Relaxed crystal structures

CsMnO4 (Pnma), relaxed in r2SCAN:
{"group": "Pnma", "cell": {"a": 10.041, "b": 5.738, "c": 7.972}, "sites": [["Cs", "4c", 0.1955, 0.25, 0.1482], ["Mn", "4c", 0.0401, 0.25, 0.7104], ["O", "4c", 0.1261, 0.25, 0.5426], ["O", "4c", 0.3846, 0.25, 0.8311], ["O", "8d", 0.0751, 0.0236, 0.8185]]}

KMnO4 (Pnma), relaxed in r2SCAN:
{"group": "Pnma", "cell": {"a": 5.19, "b": 5.448, "c": 13.036}, "sites": [["K", "4c", 0.0254, 0.75, 0.1259], ["Mn", "4c", 0.0376, 0.25, 0.3788], ["O", "4c", 0.8578, 0.25, 0.4775], ["O", "4c", 0.3341, 0.25, 0.4133], ["O", "8d", 0.9801, 0.0109, 0.3121]]}

BaMnO4 (Pnma), relaxed in r2SCAN:
{"group": "Pnma", "cell": {"a": 5.137, "b": 5.317, "c": 13.233}, "sites": [["Ba", "4c", 0.0271, 0.75, 0.1256], ["Mn", "4c", 0.0417, 0.25, 0.3798], ["O", "4c", 0.845, 0.25, 0.4754], ["O", "4c", 0.3457, 0.25, 0.4211], ["O", "8d", 0.9951, -0.0018, 0.3111]]}

KMnO4 (Pnma), no spin, relaxed in r2SCAN:
{"group": "Pnma", "cell": {"a": 5.191, "b": 5.449, "c": 13.037}, "sites": [["K", "4c", 1.0253, 0.75, 0.1259], ["Mn", "4c", 0.0379, 0.25, 0.3788], ["O", "4c", 0.858, 0.25, 0.4775], ["O", "4c", 0.3343, 0.25, 0.4133], ["O", "8d", -0.0196, 0.0109, 0.312]]}

NaMnO4 (Imma), relaxed in r2SCAN:
{"group": "Imma", "cell": {"a": 5.783, "b": 7.478, "c": 7.921}, "sites": [["Na", "4a", 0, 0, 0], ["Mn", "4e", 0, 0.25, 0.4077], ["O", "8h", 0, 0.0768, 0.2919], ["O", "8i", 0.229, 0.25, 0.522]]}

SrMnO4 (Pnma), relaxed in r2SCAN:
{"group": "Pnma", "cell": {"a": 5.733, "b": 5.39, "c": 11.547}, "sites": [["Sr", "4c", 0.9231, 0.75, 0.1239], ["Mn", "4c", 0.0792, 0.25, 0.3702], ["O", "4c", 0.8529, 0.25, 0.4533], ["O", "4c", 0.3258, 0.25, 0.4454], ["O", "8d", 0.0858, 0.002, 0.2887]]}
